Relaxed crystal structures

EuCdPH (R-3m), relaxed in r2SCAN:
{"group": "R-3m", "cell": {"a": 4.256, "c": 31.11}, "sites": [["Eu", "6c", 0, 0, 0.1161], ["Cd", "6c", 0, 0, 0.3017], ["P", "6c", 0, 0, 0.3921], ["H", "6c", 0, 0, 0.1931]]}

LiEuP (P63/mmc), relaxed in r2SCAN:
{"group": "P6_3/mmc", "cell": {"a": 4.311, "c": 7.681}, "sites": [["Eu", "2a", 0, 0, 0], ["Li", "2d", "1/3", "2/3", 0.75], ["P", "2c", "1/3", "2/3", 0.25]]}

Li4EuP2 (R-3m), relaxed in r2SCAN:
{"group": "R-3m", "cell": {"a": 4.243, "c": 23.129}, "sites": [["Eu", "3a", 0, 0, 0], ["P", "6c", 0, 0, 0.248], ["Li", "6c", 0, 0, 0.1379], ["Li", "6c", 0, 0, 0.428]]}

EuHfP2 (R-3m), relaxed in r2SCAN:
{"group": "R-3m", "cell": {"a": 3.868, "c": 19.772}, "sites": [["Eu", "3a", 0, 0, 0], ["Hf", "3b", 0, 0, 0.5], ["P", "6c", 0, 0, 0.2399]]}

Eu2PH (R-3m), relaxed in r2SCAN:
{"group": "R-3m", "cell": {"a": 4.178, "c": 18.295}, "sites": [["P", "3a", 0, 0, 0], ["H", "3b", 0, 0, 0.5], ["Eu", "6c", 0, 0, 0.2463]]}

CaEuTh2P4 (R-3m), relaxed in r2SCAN:
{"group": "R-3m", "cell": {"a": 4.197, "c": 40.768}, "sites": [["Eu", "3a", 0, 0, 0], ["Ca", "3b", 0, 0, 0.5], ["Th", "6c", 0, 0, 0.249], ["P", "6c", 0, 0, 0.1236], ["P", "6c", 0, 0, 0.3773]]}

EuTh2MgP4 (R-3m), relaxed in r2SCAN:
{"group": "R-3m", "cell": {"a": 4.16, "c": 39.224}, "sites": [["Eu", "3a", 0, 0, 0], ["Mg", "3b", 0, 0, 0.5], ["Th", "6c", 0, 0, 0.2451], ["P", "6c", 0, 0, 0.129], ["P", "6c", 0, 0, 0.3792]]}

SrEuTh2P4 (I-4m2), relaxed in r2SCAN:
{"group": "I-4m2", "cell": {"a": 5.954, "c": 12.051}, "sites": [["Eu", "2a", 0, 0, 0], ["Sr", "2c", 0, 0.5, 0.25], ["Th", "2b", 0, 0, 0.5], ["Th", "2d", 0, 0.5, 0.75], ["P", "4e", 0, 0, 0.259], ["P", "4f", 0, 0.5, 0.5112]]}
